Relaxed crystal structures

Li4ScSbO6 (C2), relaxed in r2SCAN:
{"group": "C2", "cell": {"a": 5.264, "b": 9.088, "c": 5.191, "beta": 110.01}, "sites": [["Li", "2a", 0, 0, 0], ["Li", "2a", 0, 0.3165, 0], ["Li", "2a", 0, 0.6467, 0], ["Li", "2b", 0, 0.1561, 0.5], ["Sc", "2b", 0, 0.8233, 0.5], ["Sb", "2b", 0, 0.4888, 0.5], ["O", "4c", 0.2255, 0.6483, 0.7364], ["O", "4c", 0.2349, 0.4848, 0.2705], ["O", "4c", 0.2423, 0.336, 0.7334]]}

Li3Sc(BO3)2 (P21/c), relaxed in r2SCAN:
{"group": "P2_1/n", "cell": {"a": 4.765, "b": 5.927, "c": 8.139, "beta": 90.67}, "sites": [["Sc", "2a", 0, 0, 0], ["Li", "2c", 0, 0.5, 0], ["Li", "4e", 0.9837, 0.2491, 0.2965], ["B", "4e", 0.515, 0.3068, 0.1243], ["O", "4e", 0.2326, 0.2643, 0.1102], ["O", "4e", 0.6297, 0.4168, 0.2588], ["O", "4e", 0.6893, 0.2477, 0.9965]]}

ScAlSi2O7 (C2), relaxed in r2SCAN:
{"group": "C2", "cell": {"a": 6.308, "b": 8.119, "c": 4.582, "beta": 102.16}, "sites": [["Sc", "2a", 0, 0.308, 0], ["Al", "2a", 0, 0.6922, 0], ["Si", "4c", 0.2235, 0.0153, 0.4098], ["O", "2b", 0, 0.0755, 0.5], ["O", "4c", 0.3932, 0.0061, 0.7301], ["O", "4c", 0.2652, 0.169, 0.1977], ["O", "4c", 0.1987, 0.8451, 0.2225]]}

LiScSi2O6 (Pbcn), relaxed in r2SCAN:
{"group": "Pbcn", "cell": {"a": 9.242, "b": 8.935, "c": 5.37}, "sites": [["Sc", "4c", 0, 0.1059, 0.75], ["Li", "4c", 0, 0.2519, 0.25], ["Si", "8d", 0.2971, 0.0872, 0.0839], ["O", "8d", 0.12, 0.0856, 0.0819], ["O", "8d", 0.3705, 0.2495, 0.0741], ["O", "8d", 0.3519, 0.9955, 0.3287]]}

NaScSi2O6 (Pbcn), relaxed in r2SCAN:
{"group": "Pbcn", "cell": {"a": 9.439, "b": 9.02, "c": 5.363}, "sites": [["Sc", "4c", 0, 0.1056, 0.75], ["Na", "4c", 0, 0.295, 0.25], ["Si", "8d", 0.2894, 0.0872, 0.1052], ["O", "8d", 0.1173, 0.0804, 0.0877], ["O", "8d", 0.3599, 0.2485, 0.1067], ["O", "8d", 0.3476, 0.9959, 0.3502]]}

LiScSi2O6 (P21/c), relaxed in r2SCAN:
{"group": "P2_1/c", "cell": {"a": 9.785, "b": 8.979, "c": 5.347, "beta": 110.36}, "sites": [["Li", "4e", 0.2482, -0.0027, 0.2397], ["Sc", "4e", 0.2505, 0.6434, 0.2406], ["Si", "4e", 0.05, 0.3365, 0.2874], ["Si", "4e", 0.5499, 0.8362, 0.2689], ["O", "4e", 0.8716, 0.3327, 0.1677], ["O", "4e", 0.3712, 0.8351, 0.1501], ["O", "4e", 0.1199, 0.5, 0.3355], ["O", "4e", 0.6251, 0.995, 0.3632], ["O", "4e", 0.1071, 0.2561, 0.5795], ["O", "4e", 0.602, 0.7264, 0.5287]]}
